Relaxed crystal structures

Nb4N5 (I-4m2), relaxed in r2SCAN:
{"group": "I-4m2", "cell": {"a": 2.946, "c": 21.848}, "sites": [["Nb", "4f", 0, 0.5, 0.0644], ["Nb", "4e", 0, 0, 0.3136], ["N", "2a", 0, 0, 0], ["N", "4f", 0, 0.5, 0.8942], ["N", "4e", 0, 0, 0.2119]]}

Nb4N5 (Immm), relaxed in r2SCAN:
{"group": "Immm", "cell": {"a": 2.986, "b": 2.881, "c": 22.24}, "sites": [["Nb", "4j", 0, 0.5, 0.0672], ["Nb", "4i", 0, 0, 0.3131], ["N", "2a", 0, 0, 0], ["N", "4j", 0.5, 0, 0.1077], ["N", "4i", 0, 0, 0.2121]]}

Nb12N13 (I-4m2), relaxed in r2SCAN:
{"group": "I-4m2", "cell": {"a": 2.919, "c": 62.965}, "sites": [["Nb", "4f", 0, 0.5, 0.0224], ["Nb", "4e", 0, 0, 0.4364], ["Nb", "4f", 0, 0.5, 0.1044], ["Nb", "4e", 0, 0, 0.3548], ["Nb", "4f", 0, 0.5, 0.186], ["Nb", "4e", 0, 0, 0.2723], ["N", "2a", 0, 0, 0], ["N", "4f", 0, 0.5, 0.9631], ["N", "4e", 0, 0, 0.0774], ["N", "4f", 0, 0.5, 0.882], ["N", "4e", 0, 0, 0.1587], ["N", "4f", 0, 0.5, 0.8006], ["N", "4e", 0, 0, 0.2367]]}

Nb16N17 (I-4m2), relaxed in r2SCAN:
{"group": "I-4m2", "cell": {"a": 2.914, "c": 83.603}, "sites": [["Nb", "4f", 0, 0.5, 0.0169], ["Nb", "4e", 0, 0, 0.452], ["Nb", "4f", 0, 0.5, 0.0787], ["Nb", "4e", 0, 0, 0.3906], ["Nb", "4f", 0, 0.5, 0.1401], ["Nb", "4e", 0, 0, 0.3292], ["Nb", "4f", 0, 0.5, 0.2016], ["Nb", "4e", 0, 0, 0.2331], ["N", "2a", 0, 0, 0], ["N", "4f", 0, 0.5, 0.9722], ["N", "4e", 0, 0, 0.0583], ["N", "4f", 0, 0.5, 0.911], ["N", "4e", 0, 0, 0.1196], ["N", "4f", 0, 0.5, 0.8497], ["N", "4e", 0, 0, 0.181], ["N", "4f", 0, 0.5, 0.7883], ["N", "4e", 0, 0, 0.26]]}

Nb16N17 (I-4m2), relaxed in PBEsol:
{"group": "I-4m2", "cell": {"a": 2.896, "c": 83.08}, "sites": [["Nb", "4f", 0, 0.5, 0.0169], ["Nb", "4e", 0, 0, 0.452], ["Nb", "4f", 0, 0.5, 0.0787], ["Nb", "4e", 0, 0, 0.3906], ["Nb", "4f", 0, 0.5, 0.1401], ["Nb", "4e", 0, 0, 0.3292], ["Nb", "4f", 0, 0.5, 0.2015], ["Nb", "4e", 0, 0, 0.2331], ["N", "2a", 0, 0, 0], ["N", "4f", 0, 0.5, 0.9721], ["N", "4e", 0, 0, 0.0584], ["N", "4f", 0, 0.5, 0.911], ["N", "4e", 0, 0, 0.1197], ["N", "4f", 0, 0.5, 0.8497], ["N", "4e", 0, 0, 0.181], ["N", "4f", 0, 0.5, 0.7883], ["N", "4e", 0, 0, 0.26]]}

Nb16N17 (Pmm2), relaxed in r2SCAN:
{"group": "Pmm2", "cell": {"a": 2.953, "b": 2.889, "c": 41.652}, "sites": [["Nb", "1b", 0, 0.5, 0.0348], ["Nb", "1d", 0.5, 0.5, 0.0972], ["Nb", "1b", 0, 0.5, 0.1587], ["Nb", "1d", 0.5, 0.5, 0.2201], ["Nb", "1b", 0, 0.5, 0.2814], ["Nb", "1d", 0.5, 0.5, 0.3427], ["Nb", "1b", 0, 0.5, 0.4041], ["Nb", "1d", 0.5, 0.5, 0.4654], ["Nb", "1b", 0, 0.5, 0.5267], ["Nb", "1d", 0.5, 0.5, 0.588], ["Nb", "1b", 0, 0.5, 0.6494], ["Nb", "1d", 0.5, 0.5, 0.7108], ["Nb", "1b", 0, 0.5, 0.7722], ["Nb", "1d", 0.5, 0.5, 0.8338], ["Nb", "1b", 0, 0.5, 0.8964], ["Nb", "1c", 0.5, 0, 0.9644], ["N", "1a", 0, 0, 0.0006], ["N", "1c", 0.5, 0, 0.0568], ["N", "1a", 0, 0, 0.1179], ["N", "1c", 0.5, 0, 0.1792], ["N", "1a", 0, 0, 0.2405], ["N", "1c", 0.5, 0, 0.3019], ["N", "1a", 0, 0, 0.3632], ["N", "1c", 0.5, 0, 0.4245], ["N", "1a", 0, 0, 0.4858], ["N", "1c", 0.5, 0, 0.5471], ["N", "1a", 0, 0, 0.6084], ["N", "1c", 0.5, 0, 0.6698], ["N", "1a", 0, 0, 0.7311], ["N", "1c", 0.5, 0, 0.7926], ["N", "1a", 0, 0, 0.854], ["N", "1c", 0.5, 0, 0.9106], ["N", "1b", 0, 0.5, 0.9502]]}

Nb16N17 (Pmm2), relaxed in r2SCAN:
{"group": "Pmm2", "cell": {"a": 2.971, "b": 47.663, "c": 5.119}, "sites": [["Nb", "2g", 0, 0.0301, 0.3327], ["Nb", "2h", 0.5, 0.0301, 0.8327], ["Nb", "2g", 0, 0.0905, 0.3328], ["Nb", "2h", 0.5, 0.0904, 0.8327], ["Nb", "2g", 0, 0.1509, 0.3333], ["Nb", "2h", 0.5, 0.1506, 0.8329], ["Nb", "2g", 0, 0.212, 0.3294], ["Nb", "2h", 0.5, 0.2104, 0.8359], ["Nb", "2g", 0, 0.2651, 0.6817], ["Nb", "2g", 0, 0.3181, 0.034], ["Nb", "2h", 0.5, 0.3197, 0.5275], ["Nb", "2g", 0, 0.3792, 0.0301], ["Nb", "2h", 0.5, 0.3796, 0.5305], ["Nb", "2g", 0, 0.4397, 0.0306], ["Nb", "2h", 0.5, 0.4398, 0.5307], ["Nb", "1b", 0, 0.5, 0.0306], ["Nb", "1d", 0.5, 0.5, 0.5306], ["N", "1a", 0, 0, -0.0008], ["N", "1c", 0.5, 0, 0.4992], ["N", "2g", 0, 0.0602, -0.0007], ["N", "2h", 0.5, 0.0602, 0.4992], ["N", "2g", 0, 0.1203, -0.0003], ["N", "2h", 0.5, 0.1204, 0.4989], ["N", "2g", 0, 0.1798, 0.0009], ["N", "2h", 0.5, 0.1803, 0.4989], ["N", "2g", 0, 0.2367, -0.0099], ["N", "2h", 0.5, 0.2391, 0.5061], ["N", "2g", 0, 0.2935, 0.3733], ["N", "2h", 0.5, 0.2911, 0.8573], ["N", "2g", 0, 0.3503, 0.3625], ["N", "2h", 0.5, 0.3499, 0.8645], ["N", "2g", 0, 0.4098, 0.3637], ["N", "2h", 0.5, 0.4097, 0.8645], ["N", "2g", 0, 0.4699, 0.3641], ["N", "2h", 0.5, 0.4699, 0.8642]]}
